Relaxed surfaces of TiV2W (Fm-3m)

Miller indices refer to the conventional cell with roughly a = 6.2 Å. A slab's termination, or an adsorbate's site, needn't be the most stable one. Unless it was free, the lattice is the bulk crystal's, which may come from another functional.

A (110) slab (5 Ti, 10 V and 5 W atoms, net moment 16.6 μB), relaxed in r2SCAN:
20
Lattice="4.3942 0 0 0 6.2144 0 0 0 23.5285" pbc="T T F"
Ti 0 0 7.431
V 2.197 1.6 7.411
V 2.197 4.614 7.411
W 0 3.107 7.615
W 2.197 0 9.536
V 0 1.555 9.569
Ti 2.197 3.107 9.592
V 0 4.659 9.569
Ti 0 0 11.764
V 2.197 1.541 11.764
W 0 3.107 11.764
V 2.197 4.674 11.764
Ti 2.197 3.107 13.936
W 2.197 0 13.992
V 0 1.555 13.96
V 0 4.659 13.96
W 0 3.107 15.914
Ti 0 0 16.098
V 2.197 1.6 16.117
V 2.197 4.614 16.117

A (100) slab (4 Ti, 8 V and 4 W atoms, net moment 10.8 μB), relaxed in r2SCAN with the first 8 atoms held:
16
Lattice="4.3942 0 0 0 4.3942 0 0 0 25.6152" pbc="T T F"
V 2.197 0 10.477
V 0 2.197 10.477
W 0 0 12.031
Ti 2.197 2.197 12.031
V 2.197 0 13.584
V 0 2.197 13.584
Ti 0 0 15.138
W 2.197 2.197 15.138
V 2.197 0 7.409
V 0 2.197 7.409
Ti 0 0 8.939
W 2.197 2.197 8.923
V 2.197 0 16.7
V 0 2.197 16.7
W 0 0 17.948
Ti 2.197 2.197 18.169

A (111) slab (3 Ti, 6 V and 3 W atoms, net moment 7.3 μB), relaxed in r2SCAN with the first 4 atoms held:
12
Lattice="4.3942 0 0 -2.1971 3.8055 0 0 0 24.6067" pbc="T T F"
Ti 0 2.537 10.958
V 2.197 1.269 11.855
W 0 0 12.752
V 0 2.537 13.649
Ti 0 0 7.504
V 0 2.537 8.313
W 2.197 1.269 9.122
V 0 0 10.016
Ti 2.197 1.269 14.532
V 0 0 15.488
W 0 2.537 16.136
V 2.197 1.269 17.059

A (331) slab (16 Ti, 32 V and 16 W atoms, net moment 37.3 μB), relaxed in r2SCAN:
64
Lattice="4.3942 0 0 0 19.1541 0 0 0 26.1455" pbc="T T F"
Ti 0 0.067 7.561
V 2.197 17.625 7.81
V 0 8.056 7.938
W 0 16.173 8.326
W 2.197 6.5 8.358
V 0 5.118 8.528
V 2.197 14.648 8.47
Ti 2.197 3.438 8.754
Ti 0 13.097 8.845
V 0 2.073 9.248
V 2.197 11.465 9.173
W 2.197 0.53 9.479
W 0 10.095 9.642
V 2.197 8.583 9.826
V 0 18.185 9.84
Ti 2.197 16.651 10.235
Ti 0 7.086 10.28
V 2.197 5.561 10.581
V 0 15.13 10.563
W 2.197 13.603 10.874
W 0 4.049 10.966
V 2.197 2.541 11.265
V 0 12.08 11.254
Ti 2.197 10.59 11.645
Ti 0 1.007 11.689
V 0 9.082 12.019
V 2.197 18.666 12
W 2.197 7.549 12.412
W 0 17.141 12.371
V 2.197 15.614 12.725
V 0 6.033 12.76
Ti 2.197 4.54 13.09
Ti 0 14.11 13.055
V 0 3.036 13.42
V 2.197 12.617 13.385
W 0 11.101 13.734
W 2.197 1.509 13.775
V 2.197 9.569 14.127
V 0 19.138 14.145
Ti 0 8.061 14.5
Ti 2.197 17.643 14.456
V 2.197 6.57 14.892
V 0 16.109 14.881
W 2.197 14.601 15.18
W 0 5.047 15.271
V 2.197 3.52 15.582
V 0 13.089 15.564
Ti 0 1.999 15.91
Ti 2.197 11.564 15.866
V 2.197 0.465 16.305
V 0 10.067 16.32
W 2.197 8.555 16.503
W 0 18.12 16.666
V 2.197 16.577 16.898
V 0 7.185 16.972
Ti 2.197 5.553 17.301
Ti 0 15.212 17.392
V 2.197 13.532 17.618
V 0 4.002 17.676
W 2.197 2.477 17.82
W 0 12.15 17.788
V 2.197 10.594 18.207
V 0 1.025 18.335
Ti 2.197 18.583 18.584

A (210) slab (16 Ti, 32 V and 16 W atoms, net moment 47.5 μB), relaxed in r2SCAN:
64
Lattice="6.2144 0 0 0 13.8958 0 0 0 25.8567" pbc="T T F"
Ti 0 0.334 7.577
W 3.107 0.074 7.758
V 1.586 11.921 8.127
V 4.629 11.921 8.127
V 1.498 4.955 8.152
V 4.716 4.955 8.152
Ti 3.107 2.83 8.703
Ti 0 9.745 8.816
W 0 2.915 8.919
W 3.107 9.808 8.987
V 1.599 7.647 9.443
V 4.616 7.647 9.443
V 1.563 0.725 9.509
V 4.651 0.725 9.509
W 3.107 5.564 10.132
W 0 12.517 10.125
Ti 0 5.589 10.188
Ti 3.107 12.51 10.195
V 1.563 3.495 10.827
V 4.651 3.495 10.827
V 1.557 10.42 10.839
V 4.658 10.42 10.839
W 3.107 1.422 11.545
W 0 8.34 11.503
Ti 3.107 8.333 11.534
Ti 0 1.411 11.575
V 1.555 6.267 12.24
V 4.659 6.267 12.24
V 1.54 13.205 12.246
V 4.675 13.205 12.246
W 0 4.181 12.916
Ti 3.107 4.184 12.927
Ti 0 11.101 12.929
W 3.107 11.104 12.941
V 1.567 2.08 13.611
V 4.647 2.08 13.611
V 1.552 9.018 13.616
V 4.662 9.018 13.616
Ti 0 6.953 14.323
W 0 13.864 14.311
Ti 3.107 13.875 14.282
W 3.107 6.945 14.353
V 1.551 4.865 15.018
V 4.664 4.865 15.018
V 1.544 11.791 15.03
V 4.671 11.791 15.03
Ti 0 2.775 15.662
W 3.107 2.768 15.732
W 0 9.721 15.725
Ti 3.107 9.696 15.668
V 1.544 0.665 16.348
V 4.671 0.665 16.348
V 1.508 7.638 16.414
V 4.706 7.638 16.414
W 0 5.477 16.869
W 3.107 12.37 16.937
Ti 3.107 5.54 17.04
Ti 0 12.455 17.154
V 1.522 3.364 17.73
V 4.693 3.364 17.73
V 1.609 10.33 17.705
V 4.605 10.33 17.705
W 0 1.315 18.098
Ti 3.107 1.055 18.28
